Relaxed structures from a DFT study of Mo on W's site beside O on Se's site in free-standing monolayer 2H-WSe2

They can include metastable forms and reference structures, such as a clean host or a free molecule. Learned potentials proposed many of the starting structures, and made any amorphous part.

A slab (MoOSe71W35, charge -2), relaxed in HSE06:
108
Lattice="19.7233 0 0 -9.8616 17.0809 0 0 0 19" pbc="T T F"
Se 0 1.92 7.695
Se 3.279 1.916 7.91
Se 16.445 1.916 7.911
Se -1.658 4.753 7.907
Se 1.658 4.753 7.907
Se 0 7.61 7.934
Se 9.862 13.267 7.945
Se -8.235 16.117 7.927
Se -4.93 16.133 7.947
Se 4.93 16.133 7.947
Se 8.235 16.116 7.927
Se 6.571 1.905 7.964
Se 9.862 1.903 7.976
Se 13.153 1.905 7.964
Se 8.221 4.744 7.985
Se 11.503 4.744 7.986
Se 4.936 4.752 7.962
Se 14.787 4.752 7.962
Se -3.29 7.597 7.954
Se 3.29 7.597 7.954
Se 6.576 7.594 7.98
Se 9.862 7.592 7.982
Se 13.147 7.594 7.98
Se -4.934 10.441 7.981
Se -1.644 10.444 7.97
Se 1.645 10.444 7.97
Se 4.934 10.441 7.981
Se 8.217 10.433 7.984
Se 11.507 10.433 7.984
Se -6.57 13.283 7.951
Se -3.285 13.289 7.967
Se 0 13.292 7.965
Se 3.285 13.289 7.968
Se 6.57 13.283 7.951
Se -1.644 16.136 7.974
Se 1.644 16.136 7.974
Mo 0 0.16 9.491
W -1.538 2.806 9.497
W 1.539 2.806 9.496
W 3.263 0.022 9.569
W 6.561 0.011 9.617
W 9.862 0.012 9.631
W 13.162 0.011 9.617
W 16.461 0.021 9.569
W 4.902 2.844 9.605
W 8.212 2.838 9.634
W 11.512 2.838 9.634
W 14.821 2.844 9.605
W -3.274 5.694 9.6
W 0 5.693 9.563
W 3.274 5.693 9.6
W 6.57 5.696 9.632
W 9.862 5.702 9.643
W 13.154 5.696 9.632
W -4.92 8.531 9.631
W -1.642 8.528 9.612
W 1.642 8.528 9.612
W 4.92 8.531 9.631
W 8.221 8.533 9.641
W 11.503 8.533 9.641
W -6.577 11.409 9.631
W -3.285 11.397 9.628
W 0 11.4 9.625
W 3.285 11.397 9.628
W 6.577 11.409 9.631
W 9.862 11.401 9.631
W -4.94 14.237 9.614
W -1.641 14.232 9.627
W 1.641 14.232 9.627
W 4.94 14.237 9.615
W 8.229 14.211 9.602
W 11.494 14.211 9.602
O 0 1.957 10.516
Se 3.176 1.912 11.217
Se 16.548 1.912 11.217
Se -1.602 4.672 11.209
Se 1.602 4.672 11.209
Se -8.288 16.199 11.191
Se 8.288 16.199 11.191
Se 6.538 1.9 11.277
Se 9.862 1.899 11.294
Se 13.185 1.9 11.278
Se 4.902 4.737 11.267
Se 8.209 4.739 11.291
Se 11.514 4.739 11.291
Se 14.821 4.737 11.267
Se -3.269 7.571 11.277
Se 0 7.561 11.256
Se 3.269 7.571 11.277
Se 6.565 7.589 11.293
Se 9.862 7.593 11.305
Se 13.159 7.589 11.293
Se -4.93 10.443 11.281
Se -1.641 10.429 11.274
Se 1.641 10.429 11.274
Se 4.93 10.443 11.282
Se 8.216 10.446 11.288
Se 11.507 10.446 11.288
Se -6.584 13.311 11.282
Se -3.295 13.296 11.281
Se 0 13.289 11.289
Se 3.295 13.296 11.281
Se 6.584 13.311 11.282
Se 9.862 13.304 11.28
Se -1.657 16.138 11.278
Se 1.657 16.138 11.278
Se -4.973 16.156 11.252
Se 4.973 16.156 11.253

A slab (MoOSe71W35), relaxed in HSE06:
108
Lattice="19.7233 0 0 -9.8616 17.0809 0 0 0 19" pbc="T T F"
Se 0 1.902 7.704
Se 3.278 1.913 7.907
Se 16.445 1.913 7.908
Se -1.654 4.741 7.903
Se 1.654 4.741 7.902
Se 4.937 4.751 7.946
Se 14.786 4.751 7.947
Se 0 7.601 7.931
Se 9.861 13.283 7.944
Se -8.234 16.133 7.907
Se -4.926 16.133 7.932
Se 4.926 16.133 7.933
Se 8.233 16.133 7.907
Se 6.57 1.906 7.954
Se 9.862 1.906 7.967
Se 13.154 1.906 7.955
Se 8.22 4.749 7.97
Se 11.504 4.749 7.97
Se -3.29 7.591 7.952
Se 3.29 7.591 7.952
Se 6.577 7.595 7.969
Se 9.862 7.594 7.975
Se 13.147 7.595 7.969
Se -4.934 10.44 7.965
Se -1.645 10.442 7.958
Se 1.645 10.442 7.958
Se 4.934 10.44 7.965
Se 8.218 10.439 7.968
Se 11.505 10.439 7.968
Se -6.578 13.288 7.952
Se -3.287 13.287 7.958
Se 0 13.289 7.96
Se 3.288 13.287 7.958
Se 6.578 13.289 7.952
Se -1.643 16.138 7.959
Se 1.643 16.138 7.96
Mo 0 0.118 9.498
W -1.536 2.797 9.501
W 1.536 2.797 9.5
W 3.265 0.008 9.566
W 6.562 0.007 9.61
W 9.862 0.006 9.623
W 13.162 0.007 9.611
W 16.459 0.008 9.567
W 8.209 2.849 9.626
W 11.514 2.849 9.627
W 4.904 2.853 9.599
W 14.82 2.853 9.6
W -3.278 5.676 9.598
W 0 5.677 9.564
W 3.278 5.676 9.597
W 6.568 5.693 9.625
W 9.862 5.696 9.635
W 13.155 5.693 9.626
W -4.926 8.538 9.625
W -1.64 8.532 9.609
W 1.64 8.532 9.609
W 4.926 8.538 9.625
W 8.217 8.545 9.634
W 11.506 8.545 9.634
W -6.577 11.397 9.624
W -3.289 11.39 9.621
W 0 11.388 9.619
W 3.289 11.39 9.622
W 6.577 11.397 9.624
W 9.862 11.399 9.623
W -4.938 14.246 9.609
W -1.646 14.239 9.62
W 1.646 14.239 9.62
W 4.938 14.247 9.609
W -8.231 14.26 9.596
W 8.231 14.26 9.596
O 0 1.928 10.526
Se 3.183 1.907 11.215
Se 16.541 1.907 11.216
Se -1.601 4.665 11.217
Se 1.602 4.665 11.216
Se -8.275 16.214 11.212
Se 8.276 16.214 11.213
Se 6.54 1.902 11.272
Se 9.861 1.901 11.286
Se 13.183 1.902 11.273
Se 4.907 4.734 11.271
Se 8.21 4.744 11.29
Se 11.513 4.744 11.291
Se 14.816 4.735 11.272
Se -3.272 7.568 11.271
Se 0 7.556 11.256
Se 3.272 7.568 11.271
Se 6.566 7.59 11.289
Se 9.862 7.595 11.296
Se 13.157 7.591 11.29
Se -4.931 10.442 11.284
Se -1.642 10.43 11.276
Se 1.642 10.43 11.276
Se 4.931 10.442 11.284
Se 8.218 10.452 11.289
Se 11.505 10.452 11.289
Se -6.59 13.316 11.27
Se -3.297 13.295 11.277
Se 0 13.289 11.28
Se 3.297 13.295 11.277
Se 6.591 13.316 11.27
Se 9.862 13.317 11.269
Se -1.655 16.141 11.277
Se 1.655 16.14 11.277
Se -4.965 16.154 11.256
Se 4.965 16.154 11.257

A slab (MoOSe71W35, charge -1, net moment 1 μB), relaxed in HSE06:
108
Lattice="19.7233 0 0 -9.8616 17.0809 0 0 0 19" pbc="T T F"
Se 0 1.976 7.69
Se 3.268 1.909 7.919
Se 16.456 1.91 7.92
Se -1.661 4.773 7.906
Se 1.66 4.774 7.905
Se 0 7.618 7.939
Se -8.266 16.104 7.95
Se -4.943 16.127 7.948
Se 4.943 16.128 7.949
Se 6.563 1.899 7.97
Se 9.862 1.897 7.981
Se 13.16 1.899 7.97
Se 4.934 4.747 7.959
Se 8.218 4.738 7.984
Se 11.506 4.738 7.985
Se 14.79 4.747 7.96
Se -3.291 7.6 7.962
Se 3.291 7.6 7.961
Se 6.574 7.585 7.983
Se 9.862 7.581 7.99
Se 13.15 7.585 7.984
Se -4.934 10.435 7.98
Se -1.646 10.449 7.969
Se 1.646 10.449 7.969
Se 4.934 10.436 7.979
Se 8.214 10.419 7.987
Se 11.51 10.418 7.987
Se 9.862 13.233 7.958
Se -6.574 13.27 7.955
Se -3.292 13.287 7.975
Se 0 13.291 7.972
Se 3.292 13.287 7.975
Se 6.574 13.271 7.955
Se -1.648 16.134 7.974
Se 1.648 16.135 7.974
Se 8.266 16.104 7.95
Mo 0 0.252 9.502
W -1.536 2.843 9.507
W 1.537 2.843 9.505
W 3.254 0.004 9.578
W 6.553 -0.002 9.623
W 9.862 0 9.636
W 13.17 -0.002 9.624
W 16.469 0.004 9.578
W 4.894 2.849 9.61
W 8.208 2.839 9.639
W 11.516 2.839 9.639
W 14.829 2.849 9.61
W -3.28 5.69 9.608
W 0 5.699 9.57
W 3.28 5.69 9.608
W 6.565 5.684 9.638
W 9.862 5.683 9.648
W 13.158 5.683 9.639
W -4.924 8.535 9.638
W -1.641 8.541 9.619
W 1.641 8.541 9.619
W 4.924 8.535 9.638
W 8.215 8.525 9.649
W 11.509 8.525 9.649
W -6.57 11.391 9.64
W -3.289 11.387 9.635
W 0 11.392 9.631
W 3.289 11.387 9.635
W 6.57 11.391 9.64
W 9.862 11.366 9.643
W -4.948 14.239 9.624
W -1.646 14.237 9.633
W 1.646 14.237 9.633
W 4.948 14.239 9.624
W 8.234 14.168 9.617
W 11.49 14.168 9.617
O 0 2.03 10.56
Se 3.166 1.907 11.22
Se 16.558 1.907 11.221
Se -1.603 4.693 11.229
Se 1.603 4.693 11.228
Se -8.311 16.189 11.191
Se 8.312 16.189 11.192
Se 6.531 1.895 11.281
Se 9.861 1.893 11.298
Se 13.192 1.895 11.282
Se 4.901 4.73 11.281
Se 8.207 4.732 11.302
Se 11.516 4.732 11.303
Se 14.822 4.73 11.282
Se -3.27 7.575 11.285
Se 0 7.569 11.265
Se 3.27 7.575 11.284
Se 6.562 7.579 11.302
Se 9.862 7.58 11.31
Se 13.162 7.579 11.303
Se -4.927 10.436 11.299
Se -1.641 10.434 11.289
Se 1.642 10.434 11.288
Se 4.928 10.436 11.298
Se 8.211 10.428 11.304
Se 11.513 10.428 11.304
Se -6.581 13.296 11.301
Se -3.299 13.294 11.288
Se 0 13.289 11.294
Se 3.299 13.294 11.288
Se 6.582 13.296 11.301
Se 9.862 13.264 11.298
Se -1.66 16.137 11.289
Se 1.659 16.137 11.289
Se -4.983 16.151 11.267
Se 4.983 16.151 11.268

A slab (MoOSe71W35), relaxed in rev-vdW-DF2:
108
Lattice="19.8263 0 0 -9.9132 17.1701 0 0 0 19" pbc="T T F"
Se 0 1.908 7.682
Se 3.298 1.92 7.891
Se 6.605 1.913 7.937
Se 13.221 1.913 7.938
Se 16.529 1.92 7.891
Se -1.664 4.764 7.886
Se 1.664 4.764 7.885
Se 4.963 4.773 7.93
Se 14.863 4.772 7.93
Se -3.308 7.628 7.935
Se 0 7.638 7.913
Se 3.308 7.629 7.934
Se -4.96 10.492 7.948
Se -1.654 10.494 7.941
Se 1.654 10.494 7.941
Se 4.96 10.492 7.948
Se -6.612 13.355 7.936
Se -3.305 13.354 7.941
Se 0 13.356 7.943
Se 3.305 13.354 7.942
Se 6.612 13.355 7.936
Se 9.913 13.351 7.93
Se -8.274 16.213 7.889
Se -4.952 16.214 7.916
Se -1.651 16.22 7.943
Se 1.652 16.22 7.943
Se 4.952 16.214 7.917
Se 8.273 16.213 7.89
Se 9.914 1.913 7.951
Se 8.263 4.771 7.953
Se 11.564 4.771 7.953
Se 6.611 7.632 7.952
Se 9.913 7.631 7.958
Se 13.215 7.632 7.952
Se 8.262 10.492 7.952
Se 11.565 10.492 7.952
Mo 0 0.115 9.5
W -1.545 2.809 9.503
W 1.545 2.809 9.502
W 3.282 0.006 9.569
W 6.596 0.004 9.613
W 9.913 0.003 9.626
W 13.23 0.004 9.614
W 16.544 0.006 9.57
W 4.93 2.863 9.602
W 8.252 2.861 9.629
W 11.574 2.861 9.63
W 14.896 2.863 9.603
W -3.295 5.704 9.601
W 0 5.704 9.565
W 3.295 5.704 9.6
W 6.603 5.72 9.628
W 9.913 5.723 9.638
W 13.224 5.72 9.629
W -4.951 8.58 9.627
W -1.649 8.574 9.611
W 1.649 8.574 9.611
W 4.952 8.58 9.627
W 8.26 8.587 9.637
W 11.566 8.587 9.637
W -3.306 11.447 9.624
W 0 11.445 9.622
W 3.306 11.447 9.624
W -6.612 11.454 9.627
W 6.611 11.454 9.627
W 9.913 11.456 9.627
W -8.273 14.332 9.601
W -4.964 14.318 9.612
W -1.655 14.311 9.623
W 1.655 14.311 9.623
W 4.964 14.318 9.613
W 8.272 14.332 9.601
O 0 1.935 10.542
Se 3.199 1.915 11.237
Se 16.627 1.915 11.238
Se -1.609 4.686 11.238
Se 1.61 4.686 11.238
Se -8.318 16.296 11.237
Se 8.318 16.295 11.237
Se 6.575 1.909 11.295
Se 9.913 1.908 11.308
Se 13.251 1.909 11.296
Se 4.932 4.757 11.294
Se 8.253 4.766 11.313
Se 11.573 4.766 11.313
Se 14.894 4.757 11.294
Se -3.288 7.605 11.294
Se 0 7.592 11.277
Se 3.289 7.605 11.293
Se 6.601 7.628 11.312
Se 9.913 7.632 11.318
Se 13.226 7.628 11.312
Se -4.956 10.494 11.306
Se -1.651 10.481 11.298
Se 1.651 10.481 11.298
Se 4.956 10.494 11.306
Se 8.261 10.503 11.311
Se 11.565 10.503 11.312
Se -6.624 13.382 11.293
Se -3.314 13.362 11.3
Se 0 13.355 11.302
Se 3.314 13.362 11.3
Se 6.624 13.382 11.294
Se 9.913 13.384 11.292
Se -4.991 16.236 11.279
Se -1.664 16.222 11.3
Se 1.663 16.222 11.301
Se 4.991 16.236 11.28

A slab (MoOSe71W35, charge -1, net moment 1 μB), relaxed in rev-vdW-DF2:
108
Lattice="19.8263 0 0 -9.9132 17.1701 0 0 0 19" pbc="T T F"
Se 0 1.921 7.675
Se 3.298 1.924 7.892
Se 6.605 1.915 7.939
Se 13.221 1.915 7.939
Se 16.528 1.925 7.893
Se -1.665 4.774 7.886
Se 1.665 4.774 7.886
Se 4.961 4.776 7.938
Se 14.865 4.776 7.938
Se -3.308 7.634 7.933
Se 0 7.645 7.913
Se 3.308 7.634 7.933
Se -1.653 10.497 7.948
Se 1.653 10.497 7.948
Se 9.913 13.345 7.93
Se -6.608 13.356 7.932
Se -3.304 13.358 7.946
Se 0 13.361 7.944
Se 3.304 13.358 7.946
Se 6.608 13.356 7.932
Se -8.276 16.206 7.897
Se -4.952 16.217 7.923
Se -1.651 16.222 7.949
Se 1.651 16.222 7.949
Se 4.952 16.217 7.923
Se 8.275 16.206 7.898
Se 9.913 1.914 7.954
Se 8.264 4.771 7.962
Se 11.562 4.771 7.962
Se 6.61 7.635 7.959
Se 9.913 7.635 7.96
Se 13.216 7.635 7.959
Se -4.962 10.496 7.957
Se 4.962 10.496 7.957
Se 8.262 10.492 7.958
Se 11.565 10.492 7.958
Mo -0.001 0.143 9.495
W -1.543 2.817 9.501
W 1.544 2.817 9.499
W 3.282 0.013 9.569
W 6.597 0.011 9.617
W 9.913 0.01 9.631
W 13.23 0.011 9.617
W 16.545 0.013 9.57
W 4.932 2.861 9.605
W 8.252 2.855 9.634
W 11.574 2.855 9.634
W 14.893 2.861 9.606
W -3.291 5.718 9.602
W 0 5.716 9.565
W 3.291 5.718 9.602
W 6.603 5.724 9.632
W 9.913 5.733 9.642
W 13.223 5.725 9.632
W -4.946 8.578 9.631
W -1.651 8.571 9.613
W 1.651 8.571 9.613
W 4.946 8.578 9.631
W 8.263 8.586 9.641
W 11.563 8.586 9.641
W -6.615 11.467 9.631
W -3.305 11.454 9.628
W 0 11.458 9.625
W 3.305 11.454 9.628
W 6.615 11.466 9.631
W 9.913 11.459 9.631
W -4.966 14.317 9.615
W -1.65 14.31 9.627
W 1.651 14.31 9.627
W 4.966 14.317 9.615
W 8.27 14.309 9.603
W 11.556 14.309 9.603
O -0.001 1.951 10.542
Se 3.195 1.92 11.236
Se 16.63 1.92 11.236
Se -1.609 4.692 11.236
Se 1.609 4.692 11.235
Se -8.325 16.292 11.226
Se 8.325 16.292 11.226
Se 6.573 1.911 11.301
Se 9.913 1.91 11.314
Se 13.253 1.911 11.302
Se 4.929 4.76 11.291
Se 8.253 4.766 11.313
Se 11.573 4.766 11.313
Se 14.897 4.76 11.291
Se -3.287 7.609 11.301
Se 0 7.596 11.279
Se 3.287 7.609 11.3
Se 6.599 7.63 11.314
Se 9.913 7.636 11.325
Se 13.227 7.631 11.314
Se -4.958 10.498 11.305
Se -1.649 10.483 11.297
Se 1.649 10.483 11.297
Se 4.958 10.498 11.305
Se 8.261 10.504 11.314
Se 11.565 10.504 11.314
Se -6.621 13.385 11.303
Se -3.314 13.366 11.302
Se 0 13.359 11.31
Se 3.314 13.366 11.302
Se 6.621 13.385 11.303
Se 9.913 13.38 11.297
Se -4.994 16.24 11.278
Se -1.664 16.224 11.301
Se 1.664 16.224 11.301
Se 4.994 16.24 11.278
